Relaxed structures: In0.3125Ga0.6875Sb/In0.125Al0.625Ga0.25Sb on InAs0.375Sb0.625(001)

Each layer is strained to the substrate's lattice, and an alloy is one quasirandom cell.

Bulk In0.125Al0.625Ga0.25Sb, strained in its (001) plane (10 Al, 4 Ga, 2 In and 16 Sb atoms), relaxed in r2SCAN+rVV10:
32
Lattice="8.9972 0 0 0 8.9972 0 0 0 12.0594" pbc="T T T"
Ga 4.519 0.013 0.773
In 8.985 0.015 0.771
Ga 4.517 4.486 0.772
Al 8.981 4.484 0.771
Sb 2.262 4.502 2.256
Sb 6.738 4.488 2.284
Sb 2.342 8.995 2.321
Sb 6.661 0.007 2.35
Al 2.271 2.261 3.78
Al 6.729 2.26 3.787
Al 2.27 6.738 3.785
Al 6.728 6.736 3.793
Sb 8.987 2.247 5.25
Sb 4.511 2.254 5.284
Sb 0.002 6.749 5.269
Sb 4.497 6.749 5.304
Ga 4.516 0.013 6.773
Al 8.983 0.009 6.764
Al 4.51 4.491 6.768
Al 8.979 4.488 6.759
Sb 2.259 0.081 8.219
Sb 2.256 4.414 8.2
Sb 6.733 4.504 8.276
Sb 6.739 8.989 8.295
Al 2.27 2.261 9.782
Al 6.73 2.261 9.783
In 2.266 6.737 9.78
Ga 6.722 6.734 9.78
Sb 0.001 2.331 11.231
Sb 4.502 2.25 11.317
Sb 8.902 6.667 11.297
Sb 4.583 6.748 11.379

A superlattice of the two layers (15 Al, 21 Ga, 12 In and 48 Sb atoms), relaxed in r2SCAN:
96
Lattice="8.9972 0 0 0 8.9972 0 0 0 36.4658" pbc="T T T"
In 0.033 4.519 0.79
In 0.041 8.976 0.78
In 4.466 8.981 0.797
Ga 4.465 4.523 0.85
Sb 6.672 4.582 2.331
Sb 2.324 4.502 2.448
Sb 6.756 8.906 2.391
Sb 2.249 0 2.514
In 6.743 2.261 3.922
Ga 2.264 6.734 3.95
Ga 6.739 6.729 3.892
Ga 2.266 2.265 3.956
Sb 4.526 6.747 5.402
Sb 8.975 6.733 5.384
Sb 4.423 2.247 5.508
Sb 0.085 2.258 5.491
Ga 4.504 4.529 6.91
Ga 8.994 4.529 6.907
Ga 4.504 8.964 6.914
Ga 8.993 8.963 6.911
Sb 2.249 4.594 8.34
Sb 6.736 0.001 8.414
Sb 6.749 4.498 8.394
Sb 2.26 8.897 8.359
In 2.26 2.257 9.908
Ga 6.73 2.264 9.897
Ga 2.265 6.733 9.885
Ga 6.734 6.735 9.885
Sb 0.013 6.748 11.314
Sb 8.896 2.244 11.431
Sb 4.488 6.676 11.378
Sb 4.592 2.331 11.49
In 0.005 4.537 13.034
Ga 4.503 4.542 12.978
In 0.004 8.954 13.046
In 4.502 8.964 13.03
Sb 2.371 4.501 14.59
Sb 6.634 4.615 14.555
Sb 2.262 0.005 14.722
Sb 6.744 8.882 14.692
Ga 2.303 2.291 16.139
In 6.713 2.29 16.139
Ga 2.291 6.712 16.129
Ga 6.702 6.704 16.185
Sb 0.103 2.363 17.627
Sb 0.014 6.634 17.557
Sb 4.478 6.739 17.693
Sb 4.413 2.254 17.761
In 0.024 8.978 19.121
Al 0.029 4.519 19.186
Ga 4.467 4.516 19.202
Ga 4.464 8.977 19.189
Sb 6.74 4.51 20.643
Sb 2.254 4.52 20.716
Sb 6.669 8.989 20.684
Sb 2.319 8.981 20.756
Al 6.732 2.257 22.124
Al 2.262 2.258 22.188
Al 2.262 6.744 22.225
Al 6.731 6.743 22.166
Sb 8.968 2.248 23.623
Sb 4.525 2.252 23.648
Sb 4.512 6.751 23.692
Sb 8.981 6.751 23.666
Ga 4.524 0.018 25.143
Al 8.974 0.015 25.137
Al 4.519 4.487 25.142
Al 8.971 4.485 25.134
Sb 2.257 0.083 26.574
Sb 2.253 4.413 26.563
Sb 6.737 4.503 26.652
Sb 6.74 8.992 26.662
Al 2.265 2.255 28.137
Al 6.736 2.255 28.141
In 2.26 6.742 28.142
Ga 6.726 6.741 28.141
Sb 8.996 2.313 29.589
Sb 4.505 2.244 29.65
Sb 8.898 6.684 29.669
Sb 4.587 6.754 29.726
Ga 4.525 4.478 31.15
Ga 4.527 0.021 31.175
In 8.976 0.022 31.233
Al 8.975 4.476 31.159
Sb 2.265 4.491 32.604
Sb 2.373 0.009 32.736
Sb 6.736 4.474 32.67
Sb 6.628 0.02 32.802
Al 2.294 6.708 34.127
Al 2.296 2.292 34.169
Al 6.704 2.289 34.234
Al 6.703 6.706 34.187
Sb 0.026 6.744 35.546
Sb 0.02 2.253 35.596
Sb 4.48 2.368 35.744
Sb 4.469 6.635 35.693
